Relaxed structures: Sr2OPo

Films of Sr2OPo were cut with (001) or (100) faces. Each has the bulk's composition, and bare surfaces. Indices refer to the conventional cell of the ordered crystal (P4/nmm). The in-plane lattice was held at the bulk's, and all atoms relaxed.

Sr2OPo (P4/nmm), relaxed in HSE06:
{"group": "P4/nmm", "origin": 2, "cell": {"a": 4.833, "c": 9.65}, "sites": [["O", "2c", 0.25, 0.25, 0.9203], ["Po", "2c", 0.25, 0.25, 0.3095], ["Sr", "2a", 0.25, 0.75, 0], ["Sr", "2c", 0.25, 0.25, 0.676]]}

Sr2OPo (P4/nmm), relaxed in PBEsol:
{"group": "P4/nmm", "origin": 2, "cell": {"a": 4.79, "c": 9.525}, "sites": [["O", "2c", 0.25, 0.25, 0.9196], ["Po", "2c", 0.25, 0.25, 0.3072], ["Sr", "2a", 0.25, 0.75, 0], ["Sr", "2c", 0.25, 0.25, 0.674]]}

The (001) surface of Sr2OPo (P4/nmm), 9.5 Å film, relaxed in HSE06:
8
Lattice="4.8324 0 0 0 4.8324 0 0 0 19.2101" pbc="T T F"
Sr 0 2.416 6.527
Po 2.416 0 6.554
O 0 2.416 8.831
Sr 0 0 9.605
Sr 2.416 2.416 9.605
O 2.416 0 10.379
Sr 2.416 0 12.683
Po 0 2.416 12.656

The (001) surface of Sr2OPo (P4/nmm), 9.5 Å film, relaxed in PBEsol:
8
Lattice="4.7901 0 0 0 4.7901 0 0 0 19.2101" pbc="T T F"
Sr 0 2.395 6.548
Po 2.395 0 6.625
O 0 2.395 8.833
Sr 0 0 9.605
Sr 2.395 2.395 9.605
O 2.395 0 10.377
Po 0 2.395 12.585
Sr 2.395 0 12.662

The (001) surface of Sr2OPo (P4/nmm), 9.5 Å film, relaxed in r2SCAN:
8
Lattice="4.8386 0 0 0 4.8386 0 0 0 19.2101" pbc="T T F"
Sr 0 2.419 6.518
Po 2.419 0 6.57
O 0 2.419 8.829
Sr 0 0 9.605
Sr 2.419 2.419 9.605
O 2.419 0 10.381
Po 0 2.419 12.64
Sr 2.419 0 12.692

The (100) surface of Sr2OPo (P4/nmm), 9.6 Å film, relaxed in HSE06:
16
Lattice="4.8324 0 0 0 9.6505 0 0 0 20.1854" pbc="T T F"
Po 0 2.969 6.342
Sr 2.416 0.149 6.457
O 0 8.721 6.629
Sr 0 6.446 6.766
Sr 2.416 3.126 8.711
O 2.416 0.739 8.795
Sr 0 9.645 8.891
Po 2.416 6.641 8.977
Po 0 3.01 11.208
Sr 2.416 0.005 11.294
O 0 8.912 11.39
Sr 0 6.525 11.474
Sr 2.416 3.205 13.42
O 2.416 0.93 13.557
Sr 0 9.501 13.728
Po 2.416 6.681 13.844

The (100) surface of Sr2OPo (P4/nmm), 9.6 Å film, relaxed in PBEsol:
16
Lattice="4.7901 0 0 0 9.5258 0 0 0 20.1854" pbc="T T F"
Po 0 2.903 6.395
Sr 2.395 0.133 6.479
O 0 8.605 6.646
Sr 0 6.339 6.793
Sr 2.395 3.094 8.73
O 2.395 0.727 8.804
Sr 0 9.521 8.901
Po 2.395 6.58 8.99
Po 0 2.946 11.196
Sr 2.395 0.004 11.284
O 0 8.799 11.382
Sr 0 6.432 11.455
Sr 2.395 3.186 13.392
O 2.395 0.92 13.539
Sr 0 9.393 13.707
Po 2.395 6.622 13.791

The (100) surface of Sr2OPo (P4/nmm), 9.6 Å film, relaxed in r2SCAN:
16
Lattice="4.8386 0 0 0 9.654 0 0 0 20.1854" pbc="T T F"
Sr 2.419 0.151 6.45
Po 0 2.967 6.35
O 0 8.73 6.622
Sr 0 6.442 6.753
Sr 2.419 3.136 8.718
O 2.419 0.744 8.797
Sr 0 9.651 8.892
Po 2.419 6.657 8.97
Po 0 2.997 11.215
Sr 2.419 0.003 11.293
O 0 8.909 11.389
Sr 0 6.518 11.468
Sr 2.419 3.212 13.432
O 2.419 0.924 13.563
Sr 0 9.503 13.736
Po 2.419 6.687 13.835
